Relaxed structures: LiNiH3

One point defect at a time was put into LiNiH3: H vacancy; Ni vacancy; B interstitial. The perfect cell has 40 atoms. Its lattice was held, and the atoms relaxed.

LiNiH3 (Pm-3m), relaxed in r2SCAN+rVV10:
{"group": "Pm-3m", "cell": {"a": 3.21}, "sites": [["H", "3c", 0, 0.5, 0.5], ["Li", "1a", 0, 0, 0], ["Ni", "1b", 0.5, 0.5, 0.5]]}

A neutral H vacancy in LiNiH3 (Pm-3m), 40-atom cell, relaxed in r2SCAN:
{"group": "P4/mmm", "cell": {"a": 6.435, "c": 6.435}, "sites": [["H", "1b", 0, 0, 0.5], ["H", "1c", 0.5, 0.5, 0], ["H", "1d", 0.5, 0.5, 0.5], ["H", "2e", 0, 0.5, 0.5], ["H", "2f", 0, 0.5, 0], ["H", "8s", 0, 0.2479, 0.2366], ["H", "8t", 0.2501, 0.5, 0.2497], ["Li", "4j", 0.2523, 0.2523, 0], ["Li", "4k", 0.2482, 0.2482, 0.5], ["Ni", "2g", 0, 0, 0.246], ["Ni", "2h", 0.5, 0.5, 0.2499], ["Ni", "4i", 0, 0.5, 0.2479]]}

A neutral H vacancy in LiNiH3 (Pm-3m), 40-atom cell, relaxed in PBEsol:
{"group": "P4/mmm", "cell": {"a": 6.421, "c": 6.421}, "sites": [["H", "1b", 0, 0, 0.5], ["H", "1c", 0.5, 0.5, 0], ["H", "1d", 0.5, 0.5, 0.5], ["H", "2e", 0, 0.5, 0.5], ["H", "2f", 0, 0.5, 0], ["H", "8s", 0, 0.2484, 0.2353], ["H", "8t", 0.2501, 0.5, 0.2502], ["Li", "4j", 0.2528, 0.2528, 0], ["Li", "4k", 0.248, 0.248, 0.5], ["Ni", "2g", 0, 0, 0.2452], ["Ni", "2h", 0.5, 0.5, 0.25], ["Ni", "4i", 0, 0.5, 0.2482]]}

A neutral H vacancy in LiNiH3 (Pm-3m), 40-atom cell, relaxed in r2SCAN+rVV10:
{"group": "P4/mmm", "cell": {"a": 6.42, "c": 6.42}, "sites": [["H", "1b", 0, 0, 0.5], ["H", "1c", 0.5, 0.5, 0], ["H", "1d", 0.5, 0.5, 0.5], ["H", "2e", 0, 0.5, 0.5], ["H", "2f", 0, 0.5, 0], ["H", "8s", 0, 0.248, 0.236], ["H", "8t", 0.2501, 0.5, 0.2497], ["Li", "4j", 0.2522, 0.2522, 0], ["Li", "4k", 0.2481, 0.2481, 0.5], ["Ni", "2g", 0, 0, 0.2452], ["Ni", "2h", 0.5, 0.5, 0.25], ["Ni", "4i", 0, 0.5, 0.248]]}

A neutral Ni vacancy in LiNiH3 (Pm-3m), 40-atom cell, relaxed in r2SCAN:
{"group": "Pm-3m", "cell": {"a": 6.435}, "sites": [["H", "6e", 0, 0, 0.2658], ["H", "6f", 0.249, 0.5, 0.5], ["H", "12h", 0, 0.2493, 0.5], ["Li", "8g", 0.2398, 0.2398, 0.2398], ["Ni", "1b", 0.5, 0.5, 0.5], ["Ni", "3c", 0, 0.5, 0.5], ["Ni", "3d", 0, 0, 0.5]]}

A neutral Ni vacancy in LiNiH3 (Pm-3m), 40-atom cell, relaxed in PBEsol:
{"group": "Pm-3m", "cell": {"a": 6.421}, "sites": [["H", "6e", 0, 0, 0.2629], ["H", "6f", 0.2492, 0.5, 0.5], ["H", "12h", 0, 0.2491, 0.5], ["Li", "8g", 0.2408, 0.2408, 0.2408], ["Ni", "1b", 0.5, 0.5, 0.5], ["Ni", "3c", 0, 0.5, 0.5], ["Ni", "3d", 0, 0, 0.5]]}

A neutral Ni vacancy in LiNiH3 (Pm-3m), 40-atom cell, relaxed in r2SCAN+rVV10:
{"group": "Pm-3m", "cell": {"a": 6.42}, "sites": [["H", "6e", 0, 0, 0.2649], ["H", "6f", 0.249, 0.5, 0.5], ["H", "12h", 0, 0.2493, 0.5], ["Li", "8g", 0.2397, 0.2397, 0.2397], ["Ni", "1b", 0.5, 0.5, 0.5], ["Ni", "3c", 0, 0.5, 0.5], ["Ni", "3d", 0, 0, 0.5]]}

A neutral B interstitial in LiNiH3 (Pm-3m), 40-atom cell, relaxed in r2SCAN:
41
Lattice="6.435 0 0 0 6.435 0 0 0 6.435" pbc="T T T"
H 1.602 5.124 0.059
Ni 1.431 2.311 0.617
H 6.397 1.896 1.279
H 5.061 0.058 1.573
Ni 4.854 1.652 1.566
H 4.663 3.27 1.585
H 0.003 4.762 1.626
Ni 1.624 4.823 1.644
Ni 4.828 4.902 1.61
H 3.234 5.037 1.616
H 1.946 3.295 1.661
H 1.541 0.042 2.071
B 1.939 1.25 2.121
H 3.194 1.222 2.164
Li 6.364 3.278 3.108
H 5.078 1.654 3.166
H 1.464 1.81 3.174
H 4.821 4.852 3.21
Li 3.307 3.297 3.254
H 1.61 4.513 3.288
Li 6.338 6.35 3.313
Li 3.262 6.199 3.398
H 3.231 1.567 4.648
H 1.608 6.301 4.617
Ni 1.61 1.504 4.748
H 6.427 1.498 4.82
Ni 4.825 1.602 4.766
H 4.819 3.218 4.783
Ni 4.815 4.832 4.808
H 6.415 4.808 4.845
H 4.795 6.434 4.789
Ni 1.579 4.713 4.93
H 3.2 4.765 4.862
H 1.542 3.074 5.418
H 1.662 1.025 6.269
Li 6.001 3.41 6.339
Li 3.295 6.409 6.316
Li 6.366 0.036 6.381
H 4.633 1.629 6.392
Li 3.431 3.42 6.355
H 4.801 4.903 6.425

A neutral B interstitial in LiNiH3 (Pm-3m), 40-atom cell, relaxed in PBEsol:
41
Lattice="6.4206 0 0 0 6.4206 0 0 0 6.4206" pbc="T T T"
H 1.6 5.124 0.053
Ni 1.408 2.322 0.601
H 6.404 1.841 1.317
H 5.028 0.054 1.573
Ni 4.834 1.645 1.57
H 4.668 3.261 1.584
Ni 1.612 4.796 1.626
H 6.418 4.768 1.612
Ni 4.811 4.886 1.603
H 3.218 4.995 1.603
H 1.905 3.248 1.721
H 1.571 0.027 2.044
B 1.931 1.266 2.111
H 3.209 1.262 2.15
Li 6.337 3.284 3.118
H 5.082 1.642 3.163
H 1.424 1.825 3.167
H 4.81 4.838 3.199
Li 3.304 3.288 3.256
H 1.602 4.516 3.273
Li 6.342 6.329 3.291
Li 3.256 6.195 3.371
H 3.229 1.548 4.635
H 1.599 6.285 4.623
Ni 1.613 1.509 4.725
H 4.797 0.002 4.78
H 6.42 1.51 4.819
Ni 4.822 1.601 4.759
H 4.8 3.213 4.76
H 3.19 4.761 4.844
Ni 4.801 4.825 4.794
H 6.4 4.794 4.823
Ni 1.575 4.687 4.921
H 1.548 3.061 5.405
H 1.669 1.02 6.255
Li 3.422 3.402 6.341
Li 5.975 3.409 6.324
Li 3.298 6.401 6.309
Li 6.348 0.034 6.367
H 4.636 1.633 6.38
H 4.782 4.905 6.408

A neutral B interstitial in LiNiH3 (Pm-3m), 40-atom cell, relaxed in r2SCAN+rVV10:
41
Lattice="6.4197 0 0 0 6.4197 0 0 0 6.4197" pbc="T T T"
H 1.596 5.121 0.058
Ni 1.43 2.307 0.613
H 6.382 1.893 1.276
H 5.058 0.058 1.572
Ni 4.839 1.647 1.564
H 1.967 3.287 1.649
H 4.643 3.262 1.583
H 0.002 4.74 1.621
Ni 1.619 4.81 1.637
Ni 4.816 4.891 1.607
H 3.226 5.038 1.61
H 1.528 0.041 2.069
B 1.933 1.247 2.12
H 3.189 1.213 2.166
Li 6.347 3.27 3.105
H 5.071 1.652 3.159
H 1.454 1.823 3.165
Li 3.296 3.285 3.247
H 4.809 4.837 3.202
H 1.607 4.495 3.278
Li 6.324 6.335 3.303
Li 3.252 6.18 3.39
H 3.222 1.566 4.633
H 1.603 6.284 4.599
Ni 1.605 1.501 4.731
H 6.411 1.493 4.811
Ni 4.813 1.598 4.755
H 4.809 3.21 4.771
Ni 4.803 4.821 4.797
H 6.399 4.797 4.833
H 4.782 6.419 4.775
Ni 1.575 4.699 4.919
H 3.192 4.752 4.851
H 1.538 3.066 5.407
H 1.658 1.019 6.253
Li 3.425 3.409 6.339
Li 5.988 3.402 6.327
Li 3.287 6.396 6.305
Li 6.351 0.036 6.368
H 4.616 1.624 6.378
H 4.79 4.894 6.41
